Relaxed structures: K0.5Na0.5Ta0.5Nb0.5O3/Ba0.5Sr0.5TiO3 on SrTiO3(001)

Each layer is strained to the substrate's lattice, and an alloy is one ordered cell. In a superlattice, the layers' middles were held while the interfaces relaxed.

Bulk K0.5Na0.5Ta0.5Nb0.5O3, strained in its (001) plane, started from a⁻a⁻c⁺ tilts (K0.5Na0.5Ta0.5Nb0.5O3), relaxed in r2SCAN:
{"group": "C2/c", "cell": {"a": 7.812, "b": 7.812, "c": 7.967, "beta": 90.0}, "sites": [["K", "4e", 0, 0.0042, 0.75], ["Na", "4e", 0, 0.4947, 0.25], ["Nb", "4c", 0.25, 0.25, 0], ["O", "8f", 0, 0.2762, 0.5195], ["O", "8f", 0.2288, 0.0001, 0], ["O", "8f", 0.2309, 0.2544, 0.2504], ["Ta", "4d", 0.25, 0.25, 0.5]]}

A superlattice of the two layers (5 Ba, 7 K, 6 Na, 7 Nb, 72 O, 6 Sr, 6 Ta and 11 Ti atoms), relaxed in r2SCAN:
120
Lattice="5.524 0 0 0 5.524 0 -0.0011 0.0038 47.8486" pbc="T T T"
O 1.352 1.388 0.039
O 4.163 1.379 0.036
O 1.358 4.135 0.036
O 4.174 4.126 0.037
Ba 2.762 0.002 2.012
Sr 0 2.765 2.017
O 2.762 2.761 1.997
O 0 5.522 2.008
Ti 0 0.002 3.963
O 1.362 1.403 3.988
O 4.163 1.405 3.988
Ti 2.762 2.764 4.003
O 1.361 4.118 3.988
O 4.162 4.119 3.989
Ba 2.762 0 5.975
Sr 0 2.763 5.977
O 2.762 2.762 5.974
O 0 5.524 5.979
O 1.36 1.402 7.959
O 4.164 1.402 7.959
Ti 2.762 2.762 7.959
O 1.36 4.122 7.959
O 4.164 4.122 7.959
Ti 0 5.524 7.959
Sr 0 2.762 9.949
O 2.762 2.762 9.949
O 0 5.524 9.949
Ba 2.762 5.524 9.949
O 1.36 1.402 11.939
O 4.164 1.402 11.939
Ti 2.762 2.762 11.939
O 1.36 4.122 11.939
O 4.164 4.122 11.939
Ti 0 5.524 11.939
Sr 0 2.762 13.929
O 2.762 2.762 13.929
O 0 5.524 13.929
Ba 2.762 5.524 13.929
O 1.36 1.403 15.918
O 4.162 1.402 15.918
Ti 2.762 2.762 15.907
O 1.362 4.123 15.918
O 4.164 4.121 15.918
Ti 0 5.524 15.919
Sr 0 2.762 17.904
O 2.762 2.762 17.911
O 0 5.524 17.906
Ba 2.762 5.524 17.928
O 1.356 1.407 19.887
O 4.181 1.42 19.887
Ti 2.762 2.762 19.867
O 1.343 4.105 19.887
O 4.168 4.118 19.888
Ti 0 5.524 19.889
Sr 0 2.763 21.742
K 2.762 5.525 21.781
O 2.762 2.762 21.915
O 0 5.525 21.909
Ta 0.003 0.002 23.883
O 3.983 1.222 23.869
O 1.171 1.589 23.885
Nb 2.765 2.763 23.867
O 4.351 3.938 23.885
O 1.539 4.302 23.869
Na -0.001 2.762 25.915
O 2.762 2.763 25.889
O 0 5.525 25.879
K 2.762 5.525 25.888
O 1.515 1.246 27.88
O 4.308 1.546 27.882
Ta 2.761 2.762 27.874
O 1.217 3.981 27.883
O 4.009 4.28 27.88
Nb 5.523 5.525 27.882
Na 0 2.763 29.879
O 2.762 2.763 29.875
O -0.001 5.525 29.881
K 2.762 5.525 29.877
O 4.007 1.248 31.874
O 1.217 1.546 31.872
Nb 2.762 2.763 31.873
O 4.306 3.981 31.874
O 1.516 4.279 31.872
Ta 0 5.525 31.873
Na 0 2.764 33.87
O 2.76 2.764 33.873
O 0 5.526 33.867
K 2.761 5.526 33.87
O 1.515 1.247 35.868
O 4.306 1.547 35.866
Ta 2.761 2.764 35.867
O 1.217 3.981 35.868
O 4.008 4.281 35.866
Nb -0.001 5.526 35.867
K 2.761 0.002 37.864
Na -0.001 2.764 37.864
O 2.762 2.764 37.86
O 5.523 5.526 37.867
Nb 2.763 2.767 39.831
Ta 0 0.006 39.881
O 4.004 1.251 39.859
O 1.219 1.548 39.859
O 4.303 3.98 39.86
O 1.516 4.276 39.86
K 2.762 0.005 41.856
Na 0 2.773 41.854
O 2.761 2.765 41.858
O -0.001 5.526 41.852
Ta 2.758 2.773 43.803
Nb -0.001 0.012 43.899
O 1.524 1.241 43.86
O 4.307 1.552 43.857
O 1.211 3.974 43.855
O 4.002 4.284 43.861
O 2.759 2.765 45.839
K 2.762 0.007 45.888
Na 5.52 2.783 45.865
O 0 5.524 45.857
Ti 0 0.015 47.792
Nb 2.762 2.774 47.771
